Relaxed structures: P-4m2 InGaAs2(001) [zincblende (100)] on P4/nmm TmOI(001)

4 cells of InGaAs2(001) on 5 of TmOI(001), with [010] along [120]; the film is strained by +4.3% and +4.3% in the plane and −4.5% along its normal. The learned potential PET-MAD placed the film on the substrate, for up to three pairs of terminations. DFT then relaxed up to 6 Å on each side of the interface, with the rest of the substrate held and the rest of the film rigid, and the same atoms of each slab alone.

The interface (32 As, 16 Ga, 20 I, 16 In, 20 O and 20 Tm atoms), relaxed in r2SCAN+rVV10:
124
Lattice="3.8527 7.7054 0 -7.7054 3.8527 0 0 0 53.76" pbc="T T F"
I -5.78 3.851 7.261
I -1.927 3.851 7.261
I 1.925 3.851 7.261
I -1.927 7.704 7.261
I 1.925 7.704 7.261
Tm 0.001 1.924 9.181
Tm -3.852 5.777 9.181
Tm 0.001 5.777 9.181
Tm -3.852 9.63 9.181
Tm 0.001 9.63 9.181
O -1.926 1.925 10.296
O -7.704 3.851 10.296
O -3.851 3.851 10.296
O 0.001 3.851 10.296
O -5.778 5.777 10.296
O -1.926 5.777 10.296
O 1.927 5.778 10.296
O -3.851 7.704 10.296
O 0.001 7.704 10.296
O -1.926 9.63 10.296
Tm -5.779 3.853 11.408
Tm -1.926 3.853 11.408
Tm 1.926 3.853 11.408
Tm -1.926 7.705 11.408
Tm 1.926 7.705 11.408
I -3.853 1.926 13.301
I 0 1.926 13.301
I -3.853 5.779 13.301
I 0 5.779 13.301
I -3.853 9.632 13.301
I -5.779 3.853 16.538
I -1.926 3.853 16.538
I 1.926 3.853 16.538
I -1.926 7.705 16.538
I 1.926 7.705 16.538
Tm -3.852 1.931 18.438
Tm -0.001 1.929 18.432
Tm -3.854 5.777 18.44
Tm -0.003 5.782 18.432
Tm -3.851 9.631 18.431
O 0 0.003 19.483
O -1.927 1.929 19.497
O -3.853 3.854 19.509
O -0.001 3.854 19.486
O -5.78 5.78 19.498
O -1.928 5.779 19.498
O 1.926 5.78 19.481
O -3.853 7.704 19.492
O -0.001 7.708 19.493
O -1.925 9.634 19.491
Tm 1.924 3.859 20.548
Tm 1.929 7.702 20.546
Tm -5.789 3.854 20.553
Tm -1.918 3.853 20.556
Tm -1.928 7.707 20.551
I -0.016 1.931 22.448
I 0.018 5.757 22.43
I -3.85 9.656 22.412
I -3.847 5.795 22.479
I -0.019 9.615 22.462
Ga 0.639 8.887 26.137
As -2.162 3.239 26.181
As -6.167 4.855 26.189
As -0.398 6.823 26.202
Ga -5.133 6.919 26.157
As -4.117 8.99 26.218
In -0.32 2.12 27.828
In -4.163 4.05 27.831
In 1.591 5.978 27.843
In -2.248 7.908 27.853
As 0.63 4.049 29.386
As -3.201 5.97 29.389
As 2.576 7.9 29.384
As -1.289 9.841 29.389
Ga -1.284 5.013 30.692
Ga -5.137 6.939 30.692
Ga 0.642 8.866 30.692
Ga -3.211 10.792 30.692
As -2.248 3.089 31.996
As -6.101 5.016 31.996
As -0.322 6.942 31.996
As -4.175 8.868 31.996
In -0.322 2.124 33.525
In -4.175 4.051 33.525
In 1.604 5.977 33.525
In -2.249 7.903 33.525
As 0.641 4.051 35.052
As -3.211 5.978 35.052
As 2.568 7.904 35.052
As -1.285 9.83 35.052
Ga -1.284 5.013 36.358
Ga -5.137 6.939 36.358
Ga 0.642 8.866 36.358
Ga -3.211 10.792 36.358
As -2.248 3.089 37.662
As -6.101 5.016 37.662
As -0.322 6.942 37.662
As -4.175 8.868 37.662
In -0.322 2.124 39.191
In -4.175 4.051 39.191
In 1.604 5.977 39.191
In -2.249 7.903 39.191
As 0.641 4.051 40.718
As -3.211 5.978 40.718
As 2.568 7.904 40.718
As -1.285 9.83 40.718
Ga -1.284 5.013 42.023
Ga -5.137 6.939 42.023
Ga 0.642 8.866 42.023
Ga -3.211 10.792 42.023
As -2.252 3.077 43.319
As -6.095 5.026 43.32
As -0.316 6.952 43.32
As -4.179 8.856 43.319
In -0.321 2.124 44.861
In -4.171 4.055 44.861
In 1.608 5.981 44.861
In -2.248 7.904 44.861
As 0.784 3.985 46.478
Ga -1.28 5.007 46.484
As -3.338 6.043 46.483
As 2.441 7.97 46.483
As -1.143 9.764 46.478
Ga -3.207 10.786 46.484

The strained slab of P-4m2 InGaAs2(001) [zincblende (100)] alone (32 As, 16 Ga and 16 In atoms), relaxed in r2SCAN+rVV10:
64
Lattice="3.8527 7.7054 0 -7.7054 3.8527 0 0 0 33.6" pbc="T T F"
As -2.181 3.224 6.643
As -6.169 4.881 6.643
As -0.39 6.808 6.643
Ga -5.137 6.942 6.638
Ga 0.642 8.868 6.638
As -4.108 9.003 6.643
In -0.322 2.127 8.284
In -4.175 4.052 8.284
In 1.604 5.979 8.284
In -2.249 7.906 8.284
As 0.632 4.057 9.833
As -3.202 5.974 9.832
As 2.577 7.9 9.832
As -1.294 9.836 9.833
Ga -1.284 5.016 11.136
Ga -5.136 6.943 11.136
Ga 0.643 8.869 11.136
Ga -3.21 10.796 11.136
As -2.248 3.093 12.44
As -6.101 5.019 12.44
As -0.322 6.946 12.44
As -4.174 8.872 12.44
In -0.322 2.128 13.969
In -4.175 4.054 13.969
In 1.605 5.981 13.969
In -2.248 7.907 13.969
As 0.642 4.055 15.496
As -3.211 5.981 15.496
As 2.568 7.908 15.496
As -1.284 9.834 15.496
Ga -1.284 5.016 16.801
Ga -5.136 6.943 16.801
Ga 0.643 8.869 16.801
Ga -3.21 10.796 16.801
As -2.248 3.093 18.105
As -6.101 5.019 18.105
As -0.322 6.946 18.105
As -4.174 8.872 18.105
In -0.322 2.128 19.634
In -4.175 4.054 19.634
In 1.605 5.981 19.634
In -2.248 7.907 19.634
As 0.642 4.055 21.161
As -3.211 5.981 21.161
As 2.568 7.908 21.161
As -1.284 9.834 21.161
Ga -1.284 5.016 22.467
Ga -5.136 6.943 22.467
Ga 0.643 8.869 22.467
Ga -3.21 10.796 22.467
As -2.252 3.081 23.762
As -6.094 5.029 23.764
As -0.315 6.956 23.764
As -4.178 8.86 23.762
In -0.321 2.128 25.304
In -4.17 4.059 25.304
In 1.609 5.985 25.304
In -2.247 7.907 25.304
As 0.784 3.989 26.921
Ga -1.28 5.011 26.928
As -3.337 6.047 26.926
As 2.442 7.974 26.926
As -1.142 9.768 26.921
Ga -3.206 10.79 26.928

The interface (32 As, 16 Ga, 20 I, 16 In, 20 O and 20 Tm atoms), relaxed in r2SCAN+rVV10:
124
Lattice="3.8527 7.7054 0 -7.7054 3.8527 0 0 0 53.76" pbc="T T F"
I -5.78 3.851 7.365
I -1.927 3.851 7.365
I 1.925 3.851 7.365
I -1.927 7.704 7.365
I 1.925 7.704 7.365
Tm 0.001 1.924 9.285
Tm -3.852 5.777 9.285
Tm 0.001 5.777 9.285
Tm -3.852 9.63 9.285
Tm 0.001 9.63 9.285
O -1.926 1.925 10.4
O -7.704 3.851 10.4
O -3.851 3.851 10.4
O 0.001 3.851 10.4
O -5.778 5.777 10.4
O -1.926 5.777 10.4
O 1.927 5.778 10.4
O -3.851 7.704 10.4
O 0.001 7.704 10.4
O -1.926 9.63 10.4
Tm -5.779 3.853 11.512
Tm -1.926 3.853 11.512
Tm 1.926 3.853 11.512
Tm -1.926 7.705 11.512
Tm 1.926 7.705 11.512
I -3.853 1.926 13.405
I 0 1.926 13.405
I -3.853 5.779 13.405
I 0 5.779 13.405
I -3.853 9.632 13.405
I -5.779 3.853 16.642
I -1.926 3.853 16.642
I 1.926 3.853 16.642
I -1.926 7.705 16.642
I 1.926 7.705 16.642
Tm 0.004 1.93 18.543
Tm -3.85 5.776 18.535
Tm 0 5.773 18.545
Tm -3.855 9.633 18.532
Tm 0.005 9.627 18.533
O 0.001 0.002 19.592
O -1.923 1.926 19.598
O -3.851 3.851 19.587
O 0.002 3.851 19.619
O -5.776 5.778 19.602
O -1.925 5.776 19.604
O 1.925 5.776 19.598
O -3.851 7.702 19.584
O 0.003 7.701 19.598
O -1.925 9.63 19.577
Tm -5.775 3.842 20.648
Tm -1.929 7.713 20.648
Tm -1.939 3.85 20.66
Tm -5.763 7.702 20.657
Tm 1.931 7.706 20.653
I -3.865 1.945 22.53
I -3.842 9.609 22.508
I -0.014 1.901 22.574
I -3.843 5.78 22.558
I 0.022 5.783 22.575
In -0.958 6.42 26.019
In -6.77 4.511 26.052
As -2.09 4.198 26.308
As -5.638 6.734 26.32
As 0.141 8.651 26.358
As -4.02 9.985 26.37
Ga -0.015 3.539 27.731
Ga -3.86 5.467 27.73
Ga 1.909 7.389 27.77
Ga -1.935 9.317 27.763
As -0.97 1.616 29.094
As -4.829 3.549 29.091
As 0.941 5.458 29.096
As -2.897 7.384 29.092
In -2.902 2.575 30.623
In -6.755 4.502 30.623
In -0.976 6.428 30.623
In -4.828 8.354 30.623
As -1.938 4.502 32.15
As -5.791 6.428 32.15
As -0.012 8.355 32.15
As -3.864 10.281 32.15
Ga -0.011 3.537 33.456
Ga -3.864 5.464 33.456
Ga 1.915 7.39 33.456
Ga -1.938 9.316 33.456
As -0.975 1.614 34.76
As -4.828 3.54 34.76
As 0.951 5.466 34.76
As -2.902 7.393 34.76
In -2.902 2.575 36.288
In -6.755 4.502 36.288
In -0.976 6.428 36.288
In -4.828 8.354 36.288
As -1.938 4.502 37.816
As -5.791 6.428 37.816
As -0.012 8.355 37.816
As -3.864 10.281 37.816
Ga -0.011 3.537 39.121
Ga -3.864 5.464 39.121
Ga 1.915 7.39 39.121
Ga -1.938 9.316 39.121
As -0.975 1.614 40.425
As -4.828 3.54 40.425
As 0.951 5.466 40.425
As -2.902 7.393 40.425
In -2.902 2.575 41.954
In -6.755 4.502 41.954
In -0.976 6.428 41.954
In -4.828 8.354 41.954
As -1.938 4.492 43.479
As -5.784 6.435 43.479
As -0.005 8.361 43.479
As -3.865 10.271 43.479
Ga -0.008 3.542 44.82
Ga -3.86 5.464 44.818
Ga 1.919 7.39 44.818
Ga -1.934 9.321 44.82
As -0.67 1.467 46.213
As -5.116 3.689 46.214
As 0.663 5.615 46.214
As -2.597 7.246 46.213
In -2.898 2.567 46.394
In -4.824 8.346 46.394

The strained slab of P-4m2 InGaAs2(001) [zincblende (100)] alone (32 As, 16 Ga and 16 In atoms), relaxed in r2SCAN+rVV10:
64
Lattice="3.8527 7.7054 0 -7.7054 3.8527 0 0 0 33.6" pbc="T T F"
In -6.749 4.495 6.615
In -0.969 6.421 6.615
As -2.083 4.194 6.847
As -5.636 6.721 6.847
As 0.144 8.648 6.846
As -4.01 9.973 6.847
Ga -0.007 3.531 8.26
Ga -3.86 5.457 8.259
Ga 1.919 7.384 8.259
Ga -1.933 9.31 8.259
As -0.966 1.603 9.607
As -4.827 3.533 9.607
As 0.952 5.46 9.607
As -2.893 7.382 9.607
In -2.897 2.568 11.134
In -6.749 4.494 11.134
In -0.97 6.42 11.134
In -4.823 8.347 11.134
As -1.933 4.494 12.662
As -5.785 6.421 12.662
As -0.006 8.347 12.662
As -3.859 10.273 12.662
Ga -0.006 3.53 13.967
Ga -3.859 5.456 13.967
Ga 1.921 7.382 13.967
Ga -1.932 9.309 13.967
As -0.97 1.606 15.271
As -4.823 3.532 15.271
As 0.957 5.459 15.271
As -2.896 7.385 15.271
In -2.897 2.568 16.8
In -6.749 4.494 16.8
In -0.97 6.42 16.8
In -4.823 8.347 16.8
As -1.933 4.494 18.327
As -5.785 6.421 18.327
As -0.006 8.347 18.327
As -3.859 10.273 18.327
Ga -0.006 3.53 19.632
Ga -3.859 5.456 19.632
Ga 1.921 7.382 19.632
Ga -1.932 9.309 19.632
As -0.97 1.606 20.936
As -4.823 3.532 20.936
As 0.957 5.459 20.936
As -2.896 7.385 20.936
In -2.897 2.568 22.465
In -6.749 4.494 22.465
In -0.97 6.42 22.465
In -4.823 8.347 22.465
As -1.933 4.485 23.991
As -5.778 6.427 23.991
As 0.001 8.354 23.991
As -3.859 10.264 23.991
Ga -0.002 3.534 25.331
Ga -3.855 5.456 25.33
Ga 1.925 7.382 25.33
Ga -1.929 9.313 25.331
As -0.665 1.459 26.724
As -5.111 3.681 26.726
As 0.668 5.608 26.726
As -2.591 7.238 26.724
In -2.893 2.559 26.906
In -4.819 8.338 26.906
